Relaxed crystal structures

Ba12Lu23AuO48 (P1), relaxed in r2SCAN:
{"group": "P1", "cell": {"a": 10.106, "b": 11.076, "c": 11.257, "alpha": 90.19, "beta": 89.77, "gamma": 90.94}, "sites": [["Au", "1a", 0.3362, 0.3616, 0.0702], ["Ba", "1a", 0.0051, 0.1149, 0.2484], ["Ba", "1a", 0.3421, 0.1174, 0.2443], ["Ba", "1a", 0.6748, 0.1057, 0.2567], ["Ba", "1a", -0.0005, 0.8898, 0.7474], ["Ba", "1a", 0.3329, 0.885, 0.7519], ["Ba", "1a", 0.6643, 0.8884, 0.7507], ["Ba", "1a", 0.1667, 0.6107, 0.2459], ["Ba", "1a", 0.4997, 0.6087, 0.2485], ["Ba", "1a", 0.8336, 0.6126, 0.2482], ["Ba", "1a", 0.1617, 0.3907, 0.752], ["Ba", "1a", 0.4974, 0.3856, 0.752], ["Ba", "1a", 0.8305, 0.3882, 0.7505], ["Lu", "1a", 0.0025, 0.3739, 0.0666], ["Lu", "1a", 0.6654, 0.3568, 0.0755], ["Lu", "1a", 0.002, 0.3659, 0.4298], ["Lu", "1a", 0.3354, 0.3634, 0.4297], ["Lu", "1a", 0.669, 0.3648, 0.4303], ["Lu", "1a", -0.0016, 0.6352, 0.5673], ["Lu", "1a", 0.3312, 0.6339, 0.5703], ["Lu", "1a", 0.6649, 0.6343, 0.5701], ["Lu", "1a", -0.0077, 0.6397, 0.9243], ["Lu", "1a", 0.3209, 0.6281, 0.9335], ["Lu", "1a", 0.6633, 0.6332, 0.9304], ["Lu", "1a", 0.1648, 0.8661, 0.0701], ["Lu", "1a", 0.4974, 0.8621, 0.0702], ["Lu", "1a", 0.8302, 0.8657, 0.0692], ["Lu", "1a", 0.1708, 0.8659, 0.4276], ["Lu", "1a", 0.5019, 0.8637, 0.4294], ["Lu", "1a", 0.8369, 0.8644, 0.4297], ["Lu", "1a", 0.1654, 0.1352, 0.5695], ["Lu", "1a", 0.4984, 0.1335, 0.5705], ["Lu", "1a", 0.8322, 0.135, 0.571], ["Lu", "1a", 0.1683, 0.1337, 0.9298], ["Lu", "1a", 0.5076, 0.1303, 0.9349], ["Lu", "1a", 0.8359, 0.1359, 0.9309], ["O", "1a", 0.0039, 0.0039, 0.0004], ["O", "1a", 0.333, 0.0003, -0.0006], ["O", "1a", 0.6693, -0.0052, -0.006], ["O", "1a", 0.0009, 0, 0.5011], ["O", "1a", 0.3341, -0.0004, 0.5008], ["O", "1a", 0.667, -0.0004, 0.5009], ["O", "1a", 0.1362, 0.5156, 0.9889], ["O", "1a", 0.4899, 0.4889, 0.01], ["O", "1a", 0.827, 0.5011, -0.001], ["O", "1a", 0.1683, 0.4999, 0.4972], ["O", "1a", 0.4985, 0.4998, 0.4977], ["O", "1a", 0.8333, 0.5, 0.4994], ["O", "1a", 0.0007, 0.4334, 0.2497], ["O", "1a", 0.3329, 0.4252, 0.2411], ["O", "1a", 0.6662, 0.4339, 0.2522], ["O", "1a", -0.0035, 0.5678, 0.7451], ["O", "1a", 0.3314, 0.5651, 0.751], ["O", "1a", 0.6636, 0.5645, 0.7502], ["O", "1a", 0.1686, 0.9366, 0.2491], ["O", "1a", 0.5004, 0.9296, 0.25], ["O", "1a", 0.8388, 0.9308, 0.2497], ["O", "1a", 0.1702, 0.0703, 0.7515], ["O", "1a", 0.4982, 0.0684, 0.7508], ["O", "1a", 0.8353, 0.067, 0.7503], ["O", "1a", 0.0012, 0.2606, 0.6017], ["O", "1a", 0.3334, 0.2622, 0.6002], ["O", "1a", 0.6671, 0.2597, 0.6019], ["O", "1a", 0.0057, 0.2595, 0.9009], ["O", "1a", 0.3395, 0.2683, 0.9111], ["O", "1a", 0.6697, 0.26, 0.898], ["O", "1a", -0.0045, 0.7434, 0.0983], ["O", "1a", 0.3281, 0.7381, 0.1013], ["O", "1a", 0.6634, 0.7384, 0.102], ["O", "1a", 0.0013, 0.7401, 0.3965], ["O", "1a", 0.3332, 0.7381, 0.3978], ["O", "1a", 0.6671, 0.739, 0.3986], ["O", "1a", 0.1673, 0.7605, 0.6], ["O", "1a", 0.5001, 0.7587, 0.6012], ["O", "1a", 0.8339, 0.76, 0.6005], ["O", "1a", 0.1653, 0.7634, 0.8967], ["O", "1a", 0.4949, 0.7534, 0.9012], ["O", "1a", 0.8229, 0.7628, 0.8965], ["O", "1a", 0.1773, 0.249, 0.1024], ["O", "1a", 0.5319, 0.2087, 0.1087], ["O", "1a", 0.8387, 0.2406, 0.1012], ["O", "1a", 0.1667, 0.2398, 0.3988], ["O", "1a", 0.4999, 0.24, 0.4004], ["O", "1a", 0.8349, 0.2403, 0.4003]]}

Ba12Lu23AgO48 (Pm), relaxed in r2SCAN:
{"group": "Pm", "cell": {"a": 11.074, "b": 10.099, "c": 11.251, "beta": 90.29}, "sites": [["Ag", "1a", 0, 0, 0], ["Ba", "1a", 0.2329, 0, 0.8283], ["Ba", "1a", 0.4629, 0, 0.3242], ["Ba", "1b", 0.7345, 0.5, 0.828], ["Ba", "1b", 0.9588, 0.5, 0.3265], ["Ba", "2c", 0.2352, 0.3346, 0.8256], ["Ba", "2c", 0.4592, 0.3327, 0.3272], ["Ba", "2c", 0.7395, 0.166, 0.8306], ["Ba", "2c", 0.9589, 0.1678, 0.3225], ["Lu", "1a", 0.7137, 0, 0.5066], ["Lu", "1a", 0.7201, 0, 0.1426], ["Lu", "1a", 0.985, 0, 0.6446], ["Lu", "1b", 0.211, 0.5, 0.146], ["Lu", "1b", 0.2126, 0.5, 0.5055], ["Lu", "1b", 0.4815, 0.5, 0.0071], ["Lu", "1b", 0.4824, 0.5, 0.6471], ["Lu", "2c", 0.2137, 0.1671, 0.5057], ["Lu", "2c", 0.216, 0.1703, 0.1435], ["Lu", "2c", 0.4835, 0.1661, 0.0059], ["Lu", "2c", 0.4832, 0.1659, 0.6482], ["Lu", "2c", 0.7111, 0.3335, 0.1487], ["Lu", "2c", 0.7128, 0.3333, 0.5082], ["Lu", "2c", 0.9791, 0.3317, 0.0073], ["Lu", "2c", 0.9823, 0.3334, 0.6464], ["O", "1a", 0.0829, 0, 0.1627], ["O", "1a", 0.0857, 0, 0.4751], ["O", "1a", 0.3473, 0, 0.0754], ["O", "1a", 0.3479, 0, 0.5761], ["O", "1a", 0.6097, 0, 0.6794], ["O", "1a", 0.6097, 0, 0.9744], ["O", "1a", 0.7822, 0, 0.326], ["O", "1a", 0.9294, 0, 0.8341], ["O", "1b", 0.1052, 0.5, 0.9762], ["O", "1b", 0.1077, 0.5, 0.6766], ["O", "1b", 0.2809, 0.5, 0.3263], ["O", "1b", 0.4144, 0.5, 0.8263], ["O", "1b", 0.5828, 0.5, 0.1797], ["O", "1b", 0.5876, 0.5, 0.4765], ["O", "1b", 0.8457, 0.5, 0.0779], ["O", "1b", 0.8478, 0.5, 0.5771], ["O", "2c", 0.0871, 0.3331, 0.4743], ["O", "2c", 0.0878, 0.3324, 0.1779], ["O", "2c", 0.1086, 0.1668, 0.6761], ["O", "2c", 0.1156, 0.178, 0.971], ["O", "2c", 0.2784, 0.1642, 0.3247], ["O", "2c", 0.3469, 0.3325, 0.0772], ["O", "2c", 0.3478, 0.3332, 0.5753], ["O", "2c", 0.4134, 0.1663, 0.8265], ["O", "2c", 0.5871, 0.1646, 0.1778], ["O", "2c", 0.5881, 0.1665, 0.4763], ["O", "2c", 0.6061, 0.3338, 0.9755], ["O", "2c", 0.6082, 0.3329, 0.6796], ["O", "2c", 0.781, 0.3333, 0.3294], ["O", "2c", 0.8398, 0.181, 0.0808], ["O", "2c", 0.8482, 0.1648, 0.5796], ["O", "2c", 0.9138, 0.333, 0.8256]]}

Ba12Lu23AuO48 (Pm), no spin, relaxed in r2SCAN:
{"group": "Pm", "cell": {"a": 11.081, "b": 10.11, "c": 11.25, "beta": 90.34}, "sites": [["Au", "1a", 0.0069, 0, -0.0038], ["Ba", "1a", 0.2355, 0, 0.8263], ["Ba", "1a", 0.4638, 0, 0.324], ["Ba", "1b", 0.7339, 0.5, 0.8282], ["Ba", "1b", 0.9584, 0.5, 0.327], ["Ba", "2c", 0.2348, 0.335, 0.8256], ["Ba", "2c", 0.4591, 0.3329, 0.3278], ["Ba", "2c", 0.7405, 0.1658, 0.8309], ["Ba", "2c", 0.9586, 0.1678, 0.3219], ["Lu", "1a", 0.714, 0, 0.5066], ["Lu", "1a", 0.7209, 0, 0.142], ["Lu", "1a", 0.9856, 0, 0.6436], ["Lu", "1b", 0.2103, 0.5, 0.1459], ["Lu", "1b", 0.2126, 0.5, 0.5054], ["Lu", "1b", 0.4811, 0.5, 0.0071], ["Lu", "1b", 0.4823, 0.5, 0.6472], ["Lu", "2c", 0.2137, 0.1671, 0.5054], ["Lu", "2c", 0.217, 0.1711, 0.1441], ["Lu", "2c", 0.4838, 0.1661, 0.0058], ["Lu", "2c", 0.4837, 0.166, 0.648], ["Lu", "2c", 0.7097, 0.3337, 0.1496], ["Lu", "2c", 0.713, 0.3334, 0.5085], ["Lu", "2c", 0.9772, 0.3326, 0.0083], ["Lu", "2c", 0.9825, 0.3333, 0.6465], ["O", "1a", 0.0851, 0, 0.1606], ["O", "1a", 0.0866, 0, 0.4739], ["O", "1a", 0.3471, 0, 0.0744], ["O", "1a", 0.348, 0, 0.5765], ["O", "1a", 0.6101, 0, 0.6795], ["O", "1a", 0.61, 0, 0.9742], ["O", "1a", 0.7822, 0, 0.3257], ["O", "1a", 0.9318, 0, 0.8326], ["O", "1b", 0.1041, 0.5, 0.9767], ["O", "1b", 0.1077, 0.5, 0.6766], ["O", "1b", 0.2808, 0.5, 0.3263], ["O", "1b", 0.414, 0.5, 0.8261], ["O", "1b", 0.5811, 0.5, 0.1802], ["O", "1b", 0.5878, 0.5, 0.477], ["O", "1b", 0.8448, 0.5, 0.0785], ["O", "1b", 0.8481, 0.5, 0.5773], ["O", "2c", 0.0872, 0.333, 0.4742], ["O", "2c", 0.0877, 0.3322, 0.1782], ["O", "2c", 0.1092, 0.167, 0.6758], ["O", "2c", 0.114, 0.1809, 0.9707], ["O", "2c", 0.2791, 0.1644, 0.3244], ["O", "2c", 0.3463, 0.3323, 0.0767], ["O", "2c", 0.3481, 0.3333, 0.5751], ["O", "2c", 0.4133, 0.1665, 0.8262], ["O", "2c", 0.5865, 0.1642, 0.1779], ["O", "2c", 0.5884, 0.1664, 0.4764], ["O", "2c", 0.6056, 0.334, 0.9756], ["O", "2c", 0.6083, 0.3328, 0.6799], ["O", "2c", 0.7809, 0.3335, 0.33], ["O", "2c", 0.8377, 0.1838, 0.0821], ["O", "2c", 0.8484, 0.1648, 0.5794], ["O", "2c", 0.9135, 0.3332, 0.8257]]}

Ba12LaLu22AgO48 (Pm), relaxed in r2SCAN:
{"group": "Pm", "cell": {"a": 11.102, "b": 10.131, "c": 11.278, "beta": 90.22}, "sites": [["Ag", "1a", -0.004, 0, 0.0138], ["Ba", "1a", 0.236, 0, 0.8331], ["Ba", "1a", 0.4606, 0, 0.3236], ["Ba", "1b", 0.7353, 0.5, 0.827], ["Ba", "1b", 0.9584, 0.5, 0.3257], ["Ba", "2c", 0.2361, 0.3351, 0.8265], ["Ba", "2c", 0.4598, 0.3334, 0.3271], ["Ba", "2c", 0.7335, 0.1685, 0.8332], ["Ba", "2c", 0.9577, 0.1688, 0.3246], ["Lu", "1a", 0.7092, 0, 0.5039], ["Lu", "1a", 0.7191, 0, 0.1436], ["La", "1a", 0.98, 0, 0.6557], ["Lu", "1b", 0.2107, 0.5, 0.1461], ["Lu", "1b", 0.2133, 0.5, 0.5046], ["Lu", "1b", 0.4818, 0.5, 0.0071], ["Lu", "1b", 0.4821, 0.5, 0.6467], ["Lu", "2c", 0.2152, 0.1684, 0.5055], ["Lu", "2c", 0.2153, 0.171, 0.1452], ["Lu", "2c", 0.4825, 0.1664, 0.0081], ["Lu", "2c", 0.4827, 0.1661, 0.6482], ["Lu", "2c", 0.7114, 0.3339, 0.1488], ["Lu", "2c", 0.7117, 0.3335, 0.5074], ["Lu", "2c", 0.9797, 0.3307, 0.0066], ["Lu", "2c", 0.9822, 0.3374, 0.6449], ["O", "1a", 0.0857, 0, 0.1709], ["O", "1a", 0.0918, 0, 0.4741], ["O", "1a", 0.3472, 0, 0.076], ["O", "1a", 0.349, 0, 0.577], ["O", "1a", 0.611, 0, 0.6794], ["O", "1a", 0.6085, 0, 0.9761], ["O", "1a", 0.7822, 0, 0.3262], ["O", "1a", 0.9192, 0, 0.8558], ["O", "1b", 0.1043, 0.5, 0.9764], ["O", "1b", 0.1079, 0.5, 0.6762], ["O", "1b", 0.2809, 0.5, 0.3257], ["O", "1b", 0.4153, 0.5, 0.8267], ["O", "1b", 0.5833, 0.5, 0.1789], ["O", "1b", 0.5855, 0.5, 0.4765], ["O", "1b", 0.8455, 0.5, 0.0767], ["O", "1b", 0.8478, 0.5, 0.5771], ["O", "2c", 0.0877, 0.3339, 0.4734], ["O", "2c", 0.0875, 0.3327, 0.1779], ["O", "2c", 0.115, 0.177, 0.6775], ["O", "2c", 0.1158, 0.1759, 0.9733], ["O", "2c", 0.2807, 0.1661, 0.3249], ["O", "2c", 0.3469, 0.3327, 0.0776], ["O", "2c", 0.3489, 0.3337, 0.5749], ["O", "2c", 0.4148, 0.1655, 0.8277], ["O", "2c", 0.5873, 0.1649, 0.1781], ["O", "2c", 0.5863, 0.1656, 0.4758], ["O", "2c", 0.6058, 0.3334, 0.9759], ["O", "2c", 0.6072, 0.3329, 0.6792], ["O", "2c", 0.7799, 0.3346, 0.3286], ["O", "2c", 0.8405, 0.181, 0.0834], ["O", "2c", 0.8435, 0.1757, 0.5743], ["O", "2c", 0.9134, 0.3307, 0.8247]]}

Ba11SrLu23AgO48 (P1), relaxed in r2SCAN:
{"group": "P1", "cell": {"a": 11.058, "b": 10.083, "c": 11.228, "alpha": 90.12, "beta": 90.21, "gamma": 89.4}, "sites": [["Ag", "1a", 0.9908, 0.0043, 0.0044], ["Sr", "1a", 0.2404, 0.337, 0.8203], ["Ba", "1a", 0.2302, 0.0061, 0.8308], ["Ba", "1a", 0.4626, 0, 0.3243], ["Ba", "1a", 0.7359, 0.5001, 0.8276], ["Ba", "1a", 0.9599, 0.498, 0.3257], ["Ba", "1a", 0.2324, 0.6686, 0.8278], ["Ba", "1a", 0.4603, 0.3315, 0.325], ["Ba", "1a", 0.4588, 0.6663, 0.328], ["Ba", "1a", 0.7401, 0.1658, 0.8286], ["Ba", "1a", 0.7378, 0.8335, 0.8303], ["Ba", "1a", 0.9616, 0.1655, 0.3231], ["Ba", "1a", 0.9574, 0.8298, 0.324], ["Lu", "1a", 0.7137, -0.0012, 0.5067], ["Lu", "1a", 0.7192, 0.9922, 0.1424], ["Lu", "1a", 0.9852, 0.002, 0.6462], ["Lu", "1a", 0.2126, 0.5015, 0.145], ["Lu", "1a", 0.2135, 0.4987, 0.5061], ["Lu", "1a", 0.4807, 0.4968, 0.0054], ["Lu", "1a", 0.4814, 0.5011, 0.6482], ["Lu", "1a", 0.2147, 0.1664, 0.5059], ["Lu", "1a", 0.2133, 0.8322, 0.5067], ["Lu", "1a", 0.2173, 0.1736, 0.1402], ["Lu", "1a", 0.2144, 0.834, 0.1453], ["Lu", "1a", 0.4836, 0.1656, 0.0044], ["Lu", "1a", 0.4817, 0.8323, 0.0058], ["Lu", "1a", 0.4823, 0.1682, 0.6486], ["Lu", "1a", 0.4818, 0.8359, 0.6485], ["Lu", "1a", 0.7148, 0.3305, 0.1449], ["Lu", "1a", 0.7093, 0.6617, 0.1497], ["Lu", "1a", 0.7133, 0.332, 0.5071], ["Lu", "1a", 0.7124, 0.6651, 0.509], ["Lu", "1a", 0.9903, 0.3318, 0.0002], ["Lu", "1a", 0.9756, 0.6683, 0.009], ["Lu", "1a", 0.9846, 0.3348, 0.6471], ["Lu", "1a", 0.9828, 0.6669, 0.6468], ["O", "1a", 0.0816, 0.006, 0.1649], ["O", "1a", 0.0857, 0.0008, 0.4763], ["O", "1a", 0.3474, -0.0003, 0.076], ["O", "1a", 0.348, 0.0002, 0.5753], ["O", "1a", 0.6087, 0.0003, 0.6798], ["O", "1a", 0.6087, -0.0026, 0.9735], ["O", "1a", 0.7821, -0.0013, 0.3256], ["O", "1a", 0.9259, 0.0006, 0.8343], ["O", "1a", 0.1096, 0.5024, 0.9725], ["O", "1a", 0.1111, 0.498, 0.6798], ["O", "1a", 0.2813, 0.5012, 0.3262], ["O", "1a", 0.4067, 0.497, 0.8262], ["O", "1a", 0.585, 0.4925, 0.1782], ["O", "1a", 0.5871, 0.4999, 0.4766], ["O", "1a", 0.8472, 0.4971, 0.0764], ["O", "1a", 0.8485, 0.5004, 0.5773], ["O", "1a", 0.0877, 0.3337, 0.4741], ["O", "1a", 0.0872, 0.6664, 0.4751], ["O", "1a", 0.0879, 0.3352, 0.1774], ["O", "1a", 0.0882, 0.67, 0.1758], ["O", "1a", 0.1108, 0.169, 0.6782], ["O", "1a", 0.108, 0.8331, 0.6768], ["O", "1a", 0.1356, 0.1956, 0.9641], ["O", "1a", 0.1027, 0.8388, 0.9743], ["O", "1a", 0.279, 0.1649, 0.3245], ["O", "1a", 0.2776, 0.8364, 0.3248], ["O", "1a", 0.3522, 0.3353, 0.0817], ["O", "1a", 0.3448, 0.67, 0.0761], ["O", "1a", 0.3474, 0.3332, 0.5766], ["O", "1a", 0.3478, 0.6674, 0.5752], ["O", "1a", 0.4088, 0.1728, 0.8261], ["O", "1a", 0.4121, 0.8346, 0.8268], ["O", "1a", 0.5918, 0.1632, 0.175], ["O", "1a", 0.5854, 0.833, 0.1785], ["O", "1a", 0.5883, 0.1669, 0.476], ["O", "1a", 0.5878, 0.8336, 0.4765], ["O", "1a", 0.6082, 0.3313, 0.9729], ["O", "1a", 0.6042, 0.6629, 0.9755], ["O", "1a", 0.6082, 0.3333, 0.6792], ["O", "1a", 0.6068, 0.6666, 0.6806], ["O", "1a", 0.7821, 0.3312, 0.3266], ["O", "1a", 0.78, 0.6644, 0.3302], ["O", "1a", 0.8527, 0.1639, 0.0709], ["O", "1a", 0.8353, 0.8099, 0.0835], ["O", "1a", 0.8485, 0.1645, 0.5793], ["O", "1a", 0.8484, 0.8348, 0.5801], ["O", "1a", 0.9128, 0.333, 0.824], ["O", "1a", 0.9149, 0.6669, 0.8263]]}

Ba12Lu22AgScO48 (P1), relaxed in r2SCAN:
{"group": "P1", "cell": {"a": 11.051, "b": 10.085, "c": 11.241, "alpha": 90.14, "beta": 90.29, "gamma": 89.54}, "sites": [["Ag", "1a", 0.9925, 0.003, 0.0039], ["Sc", "1a", 0.7061, 0.668, 0.1498], ["Ba", "1a", 0.2392, 0.3383, 0.8231], ["Ba", "1a", 0.2313, 0.0043, 0.8305], ["Ba", "1a", 0.463, -0.0004, 0.3242], ["Ba", "1a", 0.7346, 0.5001, 0.8285], ["Ba", "1a", 0.9566, 0.4993, 0.3244], ["Ba", "1a", 0.2323, 0.669, 0.8281], ["Ba", "1a", 0.4607, 0.3322, 0.3255], ["Ba", "1a", 0.4607, 0.6666, 0.3269], ["Ba", "1a", 0.7394, 0.1658, 0.8297], ["Ba", "1a", 0.7377, 0.8331, 0.831], ["Ba", "1a", 0.9609, 0.1656, 0.3235], ["Ba", "1a", 0.9548, 0.8289, 0.3225], ["Lu", "1a", 0.7136, -0.0011, 0.5068], ["Lu", "1a", 0.72, 0.9934, 0.1433], ["Lu", "1a", 0.9847, 0.001, 0.6454], ["Lu", "1a", 0.2116, 0.5014, 0.1461], ["Lu", "1a", 0.2124, 0.4996, 0.5047], ["Lu", "1a", 0.4833, 0.5001, 0.0081], ["Lu", "1a", 0.4825, 0.5019, 0.647], ["Lu", "1a", 0.2143, 0.1663, 0.5057], ["Lu", "1a", 0.2128, 0.8321, 0.5057], ["Lu", "1a", 0.2168, 0.1724, 0.1423], ["Lu", "1a", 0.2142, 0.8328, 0.1455], ["Lu", "1a", 0.4851, 0.1657, 0.0068], ["Lu", "1a", 0.4829, 0.8324, 0.0067], ["Lu", "1a", 0.4834, 0.1671, 0.6479], ["Lu", "1a", 0.482, 0.8354, 0.6485], ["Lu", "1a", 0.7148, 0.3353, 0.1465], ["Lu", "1a", 0.7131, 0.332, 0.5074], ["Lu", "1a", 0.7119, 0.6656, 0.5062], ["Lu", "1a", 0.9859, 0.3311, 0.0036], ["Lu", "1a", 0.9728, 0.6666, 0.0107], ["Lu", "1a", 0.9828, 0.3346, 0.6458], ["Lu", "1a", 0.9815, 0.6674, 0.6462], ["O", "1a", 0.081, 0.0036, 0.1654], ["O", "1a", 0.0852, -0.0001, 0.4753], ["O", "1a", 0.3479, -0.0007, 0.077], ["O", "1a", 0.3479, 0.0003, 0.576], ["O", "1a", 0.6097, -0.0004, 0.6795], ["O", "1a", 0.6098, -0.0029, 0.9755], ["O", "1a", 0.7818, -0.0009, 0.3263], ["O", "1a", 0.9261, -0.0001, 0.8345], ["O", "1a", 0.1062, 0.5026, 0.9759], ["O", "1a", 0.1077, 0.501, 0.6763], ["O", "1a", 0.2819, 0.501, 0.326], ["O", "1a", 0.4166, 0.5044, 0.8272], ["O", "1a", 0.5887, 0.5004, 0.1788], ["O", "1a", 0.5871, 0.4996, 0.476], ["O", "1a", 0.8468, 0.4955, 0.0776], ["O", "1a", 0.8477, 0.5006, 0.5751], ["O", "1a", 0.0872, 0.3335, 0.4737], ["O", "1a", 0.0862, 0.6673, 0.4737], ["O", "1a", 0.0878, 0.3347, 0.1787], ["O", "1a", 0.0876, 0.6697, 0.1769], ["O", "1a", 0.1084, 0.1667, 0.676], ["O", "1a", 0.1082, 0.8331, 0.6769], ["O", "1a", 0.1281, 0.1876, 0.9694], ["O", "1a", 0.1032, 0.8349, 0.9742], ["O", "1a", 0.2799, 0.1647, 0.3253], ["O", "1a", 0.2783, 0.8364, 0.3246], ["O", "1a", 0.3511, 0.3351, 0.0806], ["O", "1a", 0.3454, 0.6695, 0.0764], ["O", "1a", 0.3478, 0.3334, 0.5759], ["O", "1a", 0.3475, 0.6672, 0.5756], ["O", "1a", 0.4158, 0.1665, 0.8269], ["O", "1a", 0.4127, 0.8337, 0.8274], ["O", "1a", 0.5916, 0.1637, 0.1766], ["O", "1a", 0.5878, 0.8295, 0.1788], ["O", "1a", 0.5879, 0.1665, 0.4758], ["O", "1a", 0.5871, 0.834, 0.4761], ["O", "1a", 0.6082, 0.3325, 0.9754], ["O", "1a", 0.6088, 0.6652, 0.98], ["O", "1a", 0.6086, 0.3333, 0.679], ["O", "1a", 0.6087, 0.6675, 0.6786], ["O", "1a", 0.7818, 0.3311, 0.3279], ["O", "1a", 0.773, 0.6644, 0.3229], ["O", "1a", 0.8499, 0.1657, 0.0735], ["O", "1a", 0.8314, 0.805, 0.0878], ["O", "1a", 0.8479, 0.1648, 0.5793], ["O", "1a", 0.848, 0.8343, 0.5775], ["O", "1a", 0.9138, 0.3332, 0.8244], ["O", "1a", 0.9142, 0.667, 0.8265]]}

Ba12Lu22AgInO48 (P1), relaxed in r2SCAN:
{"group": "P1", "cell": {"a": 11.065, "b": 10.096, "c": 11.246, "alpha": 90.04, "beta": 90.32, "gamma": 89.89}, "sites": [["Ag", "1a", 0.9988, 0.0012, 0.0006], ["In", "1a", 0.7079, 0.6669, 0.1498], ["Ba", "1a", 0.2365, 0.3361, 0.8243], ["Ba", "1a", 0.2326, 0.0015, 0.8286], ["Ba", "1a", 0.4623, 0.0006, 0.3251], ["Ba", "1a", 0.7348, 0.4997, 0.8286], ["Ba", "1a", 0.9575, 0.4997, 0.3251], ["Ba", "1a", 0.2333, 0.6667, 0.8269], ["Ba", "1a", 0.46, 0.3329, 0.3268], ["Ba", "1a", 0.4614, 0.6678, 0.3259], ["Ba", "1a", 0.7398, 0.1658, 0.8306], ["Ba", "1a", 0.739, 0.8337, 0.8313], ["Ba", "1a", 0.9597, 0.167, 0.3225], ["Ba", "1a", 0.9568, 0.831, 0.3219], ["Lu", "1a", 0.7136, -0.0002, 0.5069], ["Lu", "1a", 0.7192, 0.9974, 0.1436], ["Lu", "1a", 0.985, 0.0003, 0.6445], ["Lu", "1a", 0.2112, 0.5006, 0.1461], ["Lu", "1a", 0.2126, 0.5004, 0.5047], ["Lu", "1a", 0.4813, 0.4995, 0.0071], ["Lu", "1a", 0.4823, 0.5006, 0.647], ["Lu", "1a", 0.2138, 0.1672, 0.5056], ["Lu", "1a", 0.2133, 0.8326, 0.5054], ["Lu", "1a", 0.2165, 0.1711, 0.1428], ["Lu", "1a", 0.2152, 0.8305, 0.1444], ["Lu", "1a", 0.4843, 0.1662, 0.0064], ["Lu", "1a", 0.4824, 0.8345, 0.0065], ["Lu", "1a", 0.4834, 0.1664, 0.6483], ["Lu", "1a", 0.4826, 0.8345, 0.6483], ["Lu", "1a", 0.7134, 0.3343, 0.1477], ["Lu", "1a", 0.713, 0.333, 0.508], ["Lu", "1a", 0.7121, 0.6664, 0.5081], ["Lu", "1a", 0.9819, 0.331, 0.0057], ["Lu", "1a", 0.9753, 0.6668, 0.0094], ["Lu", "1a", 0.9826, 0.3338, 0.6458], ["Lu", "1a", 0.982, 0.6668, 0.6463], ["O", "1a", 0.0825, 0.0013, 0.1632], ["O", "1a", 0.0855, -0.0001, 0.4749], ["O", "1a", 0.3473, -0.0003, 0.0754], ["O", "1a", 0.3478, 0.0002, 0.5762], ["O", "1a", 0.6097, 0, 0.6798], ["O", "1a", 0.6095, 0.9992, 0.9747], ["O", "1a", 0.7822, -0.0004, 0.3266], ["O", "1a", 0.9287, -0.0001, 0.8341], ["O", "1a", 0.1058, 0.501, 0.976], ["O", "1a", 0.1077, 0.5005, 0.6763], ["O", "1a", 0.2818, 0.5007, 0.3261], ["O", "1a", 0.4154, 0.5024, 0.8269], ["O", "1a", 0.5843, 0.4998, 0.1804], ["O", "1a", 0.5873, 0.4998, 0.4768], ["O", "1a", 0.8484, 0.4944, 0.0765], ["O", "1a", 0.8477, 0.5005, 0.5762], ["O", "1a", 0.0871, 0.3334, 0.4738], ["O", "1a", 0.0864, 0.6671, 0.4738], ["O", "1a", 0.0882, 0.333, 0.1781], ["O", "1a", 0.0874, 0.6681, 0.1776], ["O", "1a", 0.1086, 0.1668, 0.6758], ["O", "1a", 0.1084, 0.8332, 0.6763], ["O", "1a", 0.121, 0.1816, 0.97], ["O", "1a", 0.1101, 0.8262, 0.9724], ["O", "1a", 0.2787, 0.1648, 0.3249], ["O", "1a", 0.2782, 0.8361, 0.3245], ["O", "1a", 0.3489, 0.3341, 0.0784], ["O", "1a", 0.346, 0.6684, 0.0764], ["O", "1a", 0.3478, 0.3334, 0.5757], ["O", "1a", 0.3475, 0.6671, 0.5756], ["O", "1a", 0.4141, 0.1667, 0.8267], ["O", "1a", 0.4132, 0.8333, 0.827], ["O", "1a", 0.5886, 0.1649, 0.1775], ["O", "1a", 0.5833, 0.837, 0.1798], ["O", "1a", 0.5881, 0.1666, 0.4765], ["O", "1a", 0.5877, 0.8338, 0.4768], ["O", "1a", 0.6067, 0.3338, 0.9756], ["O", "1a", 0.6085, 0.6662, 0.9781], ["O", "1a", 0.6083, 0.3332, 0.6797], ["O", "1a", 0.6085, 0.6673, 0.6794], ["O", "1a", 0.7813, 0.3325, 0.329], ["O", "1a", 0.7769, 0.6653, 0.3271], ["O", "1a", 0.8428, 0.1759, 0.0786], ["O", "1a", 0.8367, 0.8143, 0.0836], ["O", "1a", 0.8481, 0.1648, 0.5796], ["O", "1a", 0.8481, 0.8347, 0.5785], ["O", "1a", 0.9141, 0.3328, 0.8247], ["O", "1a", 0.9139, 0.6669, 0.826]]}
